Relaxed point defects in Ni7PtSi8 (P-1)

Each is one defect in a periodic cell, named by the atoms that it adds and removes. Nearby atoms may have rearranged, and its site needn't be the most stable one. Unless it was free, the lattice is the bulk crystal's, which may come from another functional.

One interstitial H atom (HNi14Pt2Si16), relaxed in r2SCAN with the lattice free:
33
Lattice="7.6498 -0.0274 0.001 -0.6565 7.608 0.0044 -3.4898 -3.7869 6.8343" pbc="T T T"
Si 4.688 0.245 0.836
H 6.087 1.515 0.846
Si 0.368 0.909 0.892
Ni 2.603 1.17 0.866
Ni 4.793 2.566 0.877
Si 0.754 4.165 0.931
Si 3.688 4.781 0.855
Pt 6.055 4.941 0.859
Ni 0.709 6.436 0.859
Ni 5.091 -1.215 2.55
Si -0.266 -0.966 2.594
Si 2.858 -0.393 2.577
Ni -1.276 1.149 2.562
Ni 0.961 2.57 2.593
Si 3.223 2.77 2.564
Ni 2.205 4.933 2.594
Si -1.239 3.408 2.661
Ni 1.33 -1.169 4.238
Si 4.794 0.385 4.19
Ni 2.576 1.202 4.234
Si 3.81 4.728 4.221
Si 0.312 1.005 4.276
Ni 4.83 2.628 4.254
Si 0.67 4.157 4.277
Ni -1.551 4.998 4.277
Si 2.792 -0.388 5.874
Ni -1.27 1.17 5.947
Si 3.257 2.817 5.948
Ni 2.853 -2.686 5.972
Pt -2.528 -1.197 5.97
Si -0.161 -1.009 5.964
Ni 0.956 2.604 5.96
Si -1.296 3.424 5.957

One interstitial C atom (CNi28Pt4Si32), relaxed in r2SCAN with the lattice free:
65
Lattice="-4.1482 3.8053 -6.756 8.3553 -7.7001 -0.0949 -11.1374 -3.7908 -6.7702" pbc="T T T"
Si -10.952 -2.847 -12.771
Si -6.71 -6.634 -12.624
Ni -14.089 -0.96 -12.318
Ni -5.994 -5.029 -11.013
Si -8.247 -4.245 -10.956
Ni -10.195 -1.214 -11.036
Si -12.366 -0.358 -10.965
Ni -5.595 -8.876 -9.454
Si -2.137 -7.287 -9.474
Si -6.555 -6.678 -9.432
Ni -4.335 -6.462 -9.391
Ni -2.131 -5.024 -9.368
Si -6.327 -3.448 -9.357
Si -10.835 -2.871 -9.393
Si -3.168 -2.909 -9.385
Ni -6.329 -1.166 -9.351
Ni -8.545 -2.611 -9.341
Si -7.337 1.03 -9.333
Si -4.184 -8.114 -7.768
Ni -0.585 -6.517 -7.75
Pt -1.838 -8.91 -7.7
Ni 1.649 -5.072 -7.721
Ni -6.053 -5.009 -7.667
Si -3.749 -4.8 -7.709
Si -0.573 -4.256 -7.672
Ni -4.811 -2.704 -7.656
Si -4.869 -0.402 -7.678
Si -8.167 -4.054 -7.6
Pt -2.541 -1.236 -7.62
Si -7.832 -0.993 -7.625
C -9.509 -5.276 -7.413
Si -2.654 0.641 -6.06
Si 0.873 -6.688 -6.011
Pt -4.424 -6.485 -5.995
Ni -2.137 -4.997 -6
Si 1.347 -3.508 -5.999
Ni -0.881 -2.67 -5.972
Ni 1.319 -1.251 -5.973
Si -2.068 -7.275 -5.942
Si -6.335 -3.435 -5.938
Si -3.193 -2.897 -5.928
Ni -8.552 -2.558 -5.851
Ni -6.359 -1.175 -5.891
Pt -5.119 1.179 -5.882
Si 0.427 -8.67 -4.299
Ni -0.63 -6.513 -4.271
Ni 1.554 -5.097 -4.322
Si -3.762 -4.784 -4.25
Si -0.654 -4.236 -4.304
Ni -4.783 -2.668 -4.252
Ni -2.549 -1.225 -4.312
Si -0.288 -1.04 -4.297
Ni -1.298 1.122 -4.251
Si 3.783 -4.812 -4.161
Ni 2.832 -2.687 -4.202
Si -4.758 -0.42 -4.148
Si 5.524 -7.369 -2.683
Si 1.228 -3.504 -2.717
Ni 1.284 -1.205 -2.652
Ni 3.269 -6.515 -2.592
Ni -0.944 -2.65 -2.629
Ni 2.99 -2.781 -1.152
Si 4.011 -4.901 -0.977
Ni 7.076 -6.622 -0.95
Si -0.238 -1.043 -0.878

One interstitial N atom (NNi28Pt4Si32), relaxed in r2SCAN with the lattice free:
65
Lattice="-4.1456 3.8183 -6.8479 8.2883 -7.6544 -0.0176 -11.1185 -3.7763 -6.8539" pbc="T T T"
Si -10.949 -2.785 -12.865
Si -6.721 -6.625 -12.737
Ni -14.028 -1.061 -12.54
Ni -10.193 -1.164 -11.16
Ni -6.023 -5.003 -11.101
Si -8.239 -4.209 -11.089
Si -12.389 -0.34 -11.11
Ni -5.651 -8.803 -9.457
Si -2.2 -7.238 -9.499
Si -6.66 -6.605 -9.453
Si -6.342 -3.417 -9.455
Si -3.211 -2.866 -9.466
Si -10.835 -2.822 -9.54
Ni -8.538 -2.553 -9.496
Ni -6.328 -1.131 -9.468
Ni -4.41 -6.422 -9.446
Ni -2.183 -4.979 -9.416
Si -7.359 1.021 -9.412
Si -4.212 -8.062 -7.801
Ni -0.648 -6.466 -7.755
Si -3.787 -4.768 -7.759
Si -4.89 -0.378 -7.793
Pt -1.88 -8.875 -7.727
N -9.489 -5.022 -7.68
Ni -6.105 -4.975 -7.735
Ni 1.606 -5.019 -7.749
Si -0.625 -4.209 -7.721
Si -8.177 -3.912 -7.703
Ni -4.842 -2.673 -7.725
Pt -2.573 -1.19 -7.718
Si -7.813 -0.971 -7.718
Si -2.089 -7.25 -5.951
Si 0.824 -6.636 -6.022
Pt -4.437 -6.445 -6.026
Ni -2.168 -4.961 -6.041
Si 1.309 -3.481 -6.022
Si -6.336 -3.418 -5.98
Si -3.231 -2.858 -5.983
Ni -0.931 -2.642 -6.016
Ni -6.351 -1.157 -5.967
Ni 1.292 -1.226 -6.015
Pt -5.093 1.194 -5.999
Ni -8.548 -2.552 -5.903
Si -2.787 0.364 -5.866
Si -0.346 -1.03 -4.375
Si 0.39 -8.631 -4.271
Ni -0.66 -6.48 -4.273
Ni 1.53 -5.06 -4.332
Si -3.758 -4.745 -4.289
Si -0.678 -4.196 -4.329
Ni -4.8 -2.656 -4.276
Ni -1.319 1.145 -4.281
Si 3.781 -4.793 -4.172
Ni 2.813 -2.68 -4.245
Ni -2.582 -1.252 -4.246
Si -4.786 -0.407 -4.199
Ni 1.215 -1.168 -2.825
Si 1.219 -3.466 -2.727
Si 5.452 -7.306 -2.59
Ni 3.224 -6.463 -2.562
Ni -0.952 -2.618 -2.618
Ni 2.91 -2.734 -0.957
Ni 7.038 -6.596 -0.88
Si 3.957 -4.843 -0.891
Si -0.18 -1.042 -0.913

One interstitial Be atom (BeNi28Pt4Si32), relaxed in r2SCAN with the lattice free:
65
Lattice="-4.1716 3.8483 -6.8117 8.3201 -7.6842 0.0128 -11.1686 -3.7728 -6.8106" pbc="T T T"
Ni -9.888 -4.957 -12.81
Si -10.98 -2.685 -12.778
Ni -13.995 -1.038 -12.775
Si -6.728 -6.63 -12.709
Ni -12.452 -2.561 -11.066
Ni -10.255 -1.116 -11.089
Si -12.478 -0.283 -11.064
Ni -8.292 -6.416 -11.012
Ni -6.063 -4.983 -11.026
Si -8.286 -4.171 -10.999
Si -2.228 -7.207 -9.441
Si -6.693 -6.545 -9.355
Ni -4.433 -6.383 -9.38
Ni -2.196 -4.956 -9.399
Ni -9.852 -4.896 -9.378
Si -6.369 -3.383 -9.358
Si -3.201 -2.851 -9.39
Si -10.861 -2.799 -9.427
Ni -8.576 -2.555 -9.37
Ni -6.355 -1.094 -9.419
Si -7.374 1.094 -9.371
Ni -5.703 -8.787 -9.341
Pt -1.879 -8.818 -7.66
Si -4.188 -7.994 -7.745
Ni -0.626 -6.472 -7.677
Ni -8.338 -6.33 -7.694
Ni -6.069 -4.937 -7.684
Ni 1.565 -4.937 -7.672
Si -3.772 -4.743 -7.693
Si -8.297 -4.085 -7.657
Be 0.695 -2.674 -7.65
Ni -4.828 -2.631 -7.67
Pt -2.584 -1.142 -7.669
Si -7.829 -0.961 -7.671
Si -4.928 -0.338 -7.744
Si -0.817 -4.279 -7.648
Pt -4.445 -6.419 -5.961
Si -6.36 -3.389 -5.972
Ni -0.902 -2.617 -5.975
Si -2.102 -7.236 -5.86
Si 0.844 -6.611 -5.941
Ni -2.174 -4.95 -5.906
Si -3.22 -2.847 -5.94
Ni -8.585 -2.562 -5.926
Ni -6.361 -1.129 -5.933
Si -2.779 0.46 -5.892
Pt -5.116 1.257 -5.947
Si 1.414 -3.477 -5.786
Si 0.366 -8.633 -4.261
Si -0.628 -4.17 -4.262
Ni -4.813 -2.631 -4.265
Ni -2.536 -1.224 -4.309
Si -0.27 -0.999 -4.285
Ni -0.647 -6.466 -4.2
Ni 1.596 -5.035 -4.185
Si 3.888 -4.774 -4.186
Si -3.808 -4.731 -4.207
Si -4.767 -0.379 -4.19
Si -2.752 0.346 -2.723
Si 1.254 -3.366 -2.616
Ni -0.944 -2.566 -2.592
Ni 3.282 -6.462 -2.496
Si 3.894 -4.575 -0.864
Si -0.267 -0.945 -0.891
Ni 7.035 -6.521 -0.847

One interstitial Cl atom (ClNi28Pt4Si32), relaxed in r2SCAN with the lattice free:
65
Lattice="-4.2071 3.8713 -6.8445 8.3979 -7.7506 -0.0041 -11.2441 -3.7881 -6.8519" pbc="T T T"
Si -11.021 -2.837 -12.81
Si -6.82 -6.675 -12.741
Ni -6.1 -5.039 -11.114
Ni -10.323 -1.159 -11.129
Si -12.541 -0.33 -11.138
Si -8.362 -4.242 -11.027
Si -6.352 -3.433 -9.551
Ni -5.705 -8.894 -9.487
Si -2.233 -7.285 -9.48
Si -6.669 -6.669 -9.479
Ni -4.43 -6.475 -9.47
Si -3.25 -2.888 -9.458
Si -10.973 -2.812 -9.505
Ni -8.643 -2.486 -9.526
Ni -6.409 -1.105 -9.457
Ni -2.219 -5.009 -9.421
Si -7.466 1.046 -9.411
Si -4.274 -8.096 -7.795
Si -4.937 -0.405 -7.791
Pt -1.915 -8.936 -7.709
Ni -0.684 -6.502 -7.735
Cl -9.172 -5.05 -7.674
Ni 1.493 -5.064 -7.733
Ni -6.07 -5.014 -7.742
Si -3.802 -4.821 -7.746
Si -0.699 -4.235 -7.708
Si -7.76 -3.398 -7.684
Ni -4.879 -2.696 -7.719
Pt -2.619 -1.215 -7.702
Si -7.958 -0.826 -7.723
Pt -5.164 1.229 -6.05
Si 0.849 -6.706 -6.012
Pt -4.462 -6.508 -5.98
Ni -2.202 -5.001 -6.014
Si 1.296 -3.506 -5.985
Si -3.269 -2.885 -5.968
Ni -0.964 -2.686 -5.982
Ni -6.43 -1.137 -5.993
Si -2.122 -7.302 -5.939
Si -6.308 -3.434 -5.866
Ni 1.316 -1.261 -5.946
Ni -8.667 -2.506 -5.837
Si -2.842 0.358 -5.843
Ni -3.042 2.755 -5.658
Si -0.411 -1.028 -4.39
Si 0.405 -8.695 -4.272
Ni -0.643 -6.542 -4.282
Ni 1.541 -5.12 -4.334
Si -3.801 -4.766 -4.28
Si -0.675 -4.254 -4.307
Ni -1.346 1.162 -4.282
Ni -4.844 -2.662 -4.25
Ni 2.832 -2.707 -4.208
Ni -2.644 -1.258 -4.234
Si -4.859 -0.397 -4.233
Si 3.781 -4.84 -4.138
Ni 1.087 -1.194 -2.806
Si 1.24 -3.527 -2.717
Si 5.491 -7.377 -2.594
Ni 3.251 -6.555 -2.57
Ni -0.984 -2.669 -2.603
Si -0.493 -0.962 -0.984
Ni 7.033 -6.599 -0.86
Si 4.069 -5.094 -0.867
Ni 3.174 -3.084 -0.934

One interstitial He atom (HeNi28Pt4Si32), relaxed in r2SCAN with the lattice free:
65
Lattice="-4.1767 3.8454 -6.8044 8.3328 -7.689 0.0056 -11.1633 -3.7575 -6.8077" pbc="T T T"
Si -10.997 -2.733 -12.757
Ni -13.975 -1.1 -12.755
Si -6.668 -6.757 -12.732
Ni -10.254 -1.133 -11.063
Si -12.461 -0.307 -11.074
Ni -6.057 -4.986 -11.008
Si -8.299 -4.142 -10.877
Ni -5.694 -8.779 -9.418
Si -2.219 -7.201 -9.43
Ni -4.439 -6.374 -9.432
Ni -2.191 -4.955 -9.369
Si -3.21 -2.853 -9.395
Si -10.854 -2.808 -9.411
Ni -6.357 -1.112 -9.39
Si -7.383 1.061 -9.357
Si -6.692 -6.587 -9.347
Ni -9.865 -4.927 -9.347
Si -6.352 -3.398 -9.34
Ni -8.572 -2.552 -9.302
Si -4.244 -7.965 -7.829
Pt -1.873 -8.816 -7.677
Ni -0.629 -6.437 -7.682
Ni -6.067 -4.976 -7.675
Ni 1.578 -5.018 -7.663
Si -3.775 -4.766 -7.689
Ni -4.833 -2.656 -7.658
Pt -2.563 -1.184 -7.665
Si -4.905 -0.374 -7.732
Si -8.293 -4.153 -7.647
Si -0.64 -4.179 -7.644
Si -7.845 -0.948 -7.647
Si -6.344 -3.413 -5.959
Si 1.334 -3.422 -5.957
He -3.666 -8.869 -5.949
Si -2.063 -7.196 -5.877
Si 0.847 -6.623 -5.948
Pt -4.45 -6.424 -5.944
Ni -2.162 -4.932 -5.948
Si -3.227 -2.843 -5.917
Ni -8.57 -2.585 -5.941
Ni -0.937 -2.625 -5.935
Ni 1.18 -1.156 -5.925
Ni -6.367 -1.15 -5.927
Si -2.776 0.391 -5.871
Pt -5.119 1.222 -5.95
Si 0.38 -8.64 -4.266
Ni 1.57 -5.018 -4.263
Si -0.632 -4.178 -4.262
Ni -0.638 -6.462 -4.207
Si -3.792 -4.756 -4.21
Si 3.856 -4.807 -4.202
Ni 2.854 -2.702 -4.172
Ni -4.809 -2.642 -4.245
Ni -2.57 -1.209 -4.221
Si -0.317 -1.014 -4.234
Si -4.78 -0.395 -4.186
Ni -1.323 1.168 -4.21
Si 1.26 -3.416 -2.619
Ni -0.946 -2.604 -2.577
Si 5.452 -7.311 -2.547
Ni 3.251 -6.473 -2.547
Ni 7.001 -6.561 -0.936
Si 3.97 -4.85 -0.877
Ni 2.866 -2.649 -0.882
Si -0.284 -0.969 -0.889

One interstitial B atom (BNi28Pt4Si32), relaxed in r2SCAN with the lattice free:
65
Lattice="-4.1876 3.8538 -6.8252 8.3588 -7.7009 0.006 -11.1641 -3.7263 -6.8239" pbc="T T T"
Si -6.771 -6.619 -12.756
Si -11.027 -2.701 -12.797
Ni -14.038 -0.99 -12.8
Ni -6.113 -4.974 -11.063
Ni -10.326 -1.068 -11.149
Si -12.532 -0.267 -11.098
Si -8.322 -4.165 -11.026
Si -2.268 -7.215 -9.459
Si -3.181 -2.862 -9.488
Ni -6.384 -1.133 -9.457
Ni -5.711 -8.733 -9.405
Si -6.737 -6.551 -9.38
Ni -4.474 -6.393 -9.411
Ni -2.204 -4.976 -9.351
Ni -9.891 -4.878 -9.416
Si -6.425 -3.416 -9.385
Si -10.917 -2.768 -9.44
Ni -8.628 -2.57 -9.377
Si -7.366 1.057 -9.328
Ni -4.805 -2.717 -7.914
Si -4.913 -0.317 -7.942
Si -7.927 -0.924 -7.771
Pt -1.925 -8.806 -7.685
Si -4.266 -7.997 -7.745
Ni -0.652 -6.443 -7.69
Ni 1.568 -5.03 -7.672
Ni -6.127 -4.933 -7.657
Si -3.808 -4.765 -7.726
Si -8.345 -4.12 -7.68
Si -0.655 -4.188 -7.645
Pt -2.595 -1.163 -7.648
Si 0.853 -6.732 -5.963
Pt -4.472 -6.396 -5.965
Ni -2.202 -4.941 -5.964
Si 1.281 -3.443 -5.973
Si -6.313 -3.227 -5.992
Ni -8.64 -2.599 -5.964
Ni -5.008 -1.303 -5.986
B -7.075 -1.175 -5.975
Pt -5.133 1.279 -5.973
Si -2.125 -7.221 -5.891
Si -3.272 -2.889 -5.932
Ni -0.97 -2.62 -5.946
Ni 1.257 -1.187 -5.939
Si -2.825 0.458 -5.898
Ni 1.554 -5.04 -4.293
Si -0.648 -4.198 -4.293
Ni 2.822 -2.691 -4.253
Ni -2.607 -1.184 -4.266
Si -0.334 -0.981 -4.296
Si 0.338 -8.648 -4.206
Ni -0.667 -6.477 -4.232
Si -3.826 -4.764 -4.205
Si 3.844 -4.796 -4.211
Ni -1.364 1.178 -4.241
Ni -4.776 -2.702 -4.065
Si -4.795 -0.36 -4.01
Ni -0.946 -2.557 -2.653
Si 1.276 -3.415 -2.642
Si 5.484 -7.302 -2.535
Ni 3.248 -6.433 -2.495
Ni 6.988 -6.557 -0.853
Ni 2.846 -2.649 -0.883
Si -0.309 -0.957 -0.907
Si 3.961 -4.841 -0.834

One interstitial F atom (FNi28Pt4Si32), relaxed in r2SCAN with the lattice free:
65
Lattice="-4.1674 3.8304 -6.7694 8.3517 -7.723 -0.0564 -11.2006 -3.8395 -6.7902" pbc="T T T"
Si -11.016 -2.834 -12.755
Si -6.741 -6.752 -12.725
Ni -9.893 -5.017 -12.718
Ni -14.041 -1.145 -12.74
Ni -6.089 -5.087 -11.056
Ni -10.323 -1.21 -11.053
Si -12.527 -0.353 -11.058
Si -8.29 -4.266 -10.983
Si -2.309 -7.35 -9.465
Ni -2.289 -5.103 -9.472
Ni -5.714 -8.819 -9.428
Ni -4.483 -6.493 -9.427
Si -6.368 -3.499 -9.365
Si -10.893 -2.857 -9.368
Si -3.185 -2.9 -9.389
Ni -6.341 -1.223 -9.402
Si -7.297 0.939 -9.39
Si -6.735 -6.664 -9.349
Ni -9.866 -4.992 -9.342
Ni -8.611 -2.666 -9.322
Si -0.452 -4.548 -8.388
Ni -0.578 -6.696 -7.887
Si -4.26 -8.099 -7.758
Pt -1.909 -8.921 -7.674
Ni -8.336 -6.483 -7.697
Ni 1.639 -5.069 -7.729
Ni -6.09 -5.028 -7.682
Si -3.782 -4.836 -7.68
Ni -4.832 -2.713 -7.657
Si -7.854 -1.072 -7.675
Si -4.901 -0.423 -7.73
Si -8.318 -4.221 -7.637
Pt -2.553 -1.219 -7.628
F -1.068 -3.958 -6.995
Si 0.807 -6.675 -6.033
Pt -4.489 -6.508 -5.992
Si -6.378 -3.457 -5.968
Pt -5.157 1.208 -5.958
Si -2.08 -7.251 -5.927
Si 1.392 -3.436 -5.926
Ni -8.619 -2.628 -5.948
Ni -6.398 -1.194 -5.926
Si -2.782 0.413 -5.868
Si -3.243 -2.828 -5.814
Ni -2.345 -5.009 -5.655
Ni -0.892 -2.396 -5.68
Si 0.318 -8.697 -4.356
Ni 1.584 -5.05 -4.303
Si 3.882 -4.785 -4.293
Ni -0.641 -6.516 -4.248
Si -0.6 -4.201 -4.24
Ni -4.872 -2.667 -4.195
Ni 2.877 -2.68 -4.245
Ni -2.59 -1.156 -4.169
Si -0.275 -0.922 -4.19
Si -4.819 -0.415 -4.242
Ni -1.314 1.198 -4.227
Si -3.916 -4.817 -4.148
Ni 3.264 -6.431 -2.752
Si 5.556 -7.232 -2.608
Si 1.297 -3.43 -2.639
Ni -0.907 -2.594 -2.592
Ni 7.024 -6.545 -0.905
Si 3.971 -4.856 -0.895
Si -0.266 -0.941 -0.898

One interstitial O atom (Ni28OPt4Si32), relaxed in r2SCAN with the lattice free:
65
Lattice="-4.193 3.8787 -6.6643 8.3865 -7.7577 -0.009 -11.27 -3.8412 -6.6577" pbc="T T T"
Si -6.793 -6.737 -12.417
Ni -14.189 -1.063 -12.314
Ni -12.528 -2.646 -10.947
Ni -6.1 -5.049 -10.793
Si -8.337 -4.256 -10.77
Ni -10.313 -1.155 -10.817
Si -12.516 -0.331 -10.84
Ni -8.346 -6.526 -10.692
Ni -5.659 -8.996 -9.291
Ni -9.994 -4.966 -9.306
Si -10.962 -2.881 -9.252
Si -2.243 -7.293 -9.226
Ni -4.459 -6.511 -9.173
Ni -2.177 -5.038 -9.176
Si -6.442 -3.406 -9.182
Si -3.198 -2.924 -9.215
Ni -8.658 -2.625 -9.155
Ni -6.413 -1.145 -9.215
Si -7.412 1.028 -9.163
Si -6.691 -6.656 -9.091
Si -4.272 -8.212 -7.581
Si -4.94 -0.384 -7.583
Pt -1.916 -8.955 -7.502
O -7.231 -7.368 -7.542
Ni -0.636 -6.539 -7.535
Ni 1.655 -5.077 -7.536
Ni -6.014 -4.898 -7.548
Si -3.755 -4.793 -7.528
Si -0.603 -4.285 -7.494
Si -8.308 -4.231 -7.485
Ni -4.859 -2.679 -7.518
Pt -2.631 -1.24 -7.499
Si -7.931 -0.989 -7.5
Si -6.895 -6.445 -6.03
Pt -4.526 -6.541 -5.879
Si -2.147 -7.313 -5.765
Si 0.862 -6.731 -5.835
Ni -2.165 -5.03 -5.824
Si 1.389 -3.548 -5.813
Si -6.404 -3.419 -5.832
Si -3.216 -2.917 -5.788
Ni -0.903 -2.676 -5.784
Ni -8.661 -2.631 -5.814
Ni 1.413 -1.338 -5.756
Ni -6.423 -1.167 -5.79
Pt -5.169 1.232 -5.8
Si -2.878 0.39 -5.705
Si -0.3 -0.943 -4.281
Si 0.359 -8.755 -4.155
Si -3.846 -4.822 -4.155
Si -0.611 -4.277 -4.161
Ni -4.85 -2.692 -4.152
Ni -2.56 -1.259 -4.154
Ni -0.659 -6.558 -4.138
Ni 1.598 -5.109 -4.136
Si -4.779 -0.452 -4.101
Si 3.863 -4.779 -4.038
Si 1.225 -3.429 -2.599
Ni -0.964 -2.625 -2.575
Si 5.577 -7.404 -2.545
Ni 3.305 -6.556 -2.527
Ni 7.108 -6.65 -0.863
Si -0.187 -1.017 -0.869
Si 4.093 -5.273 -0.832
Ni 2.208 -2.447 -0.8
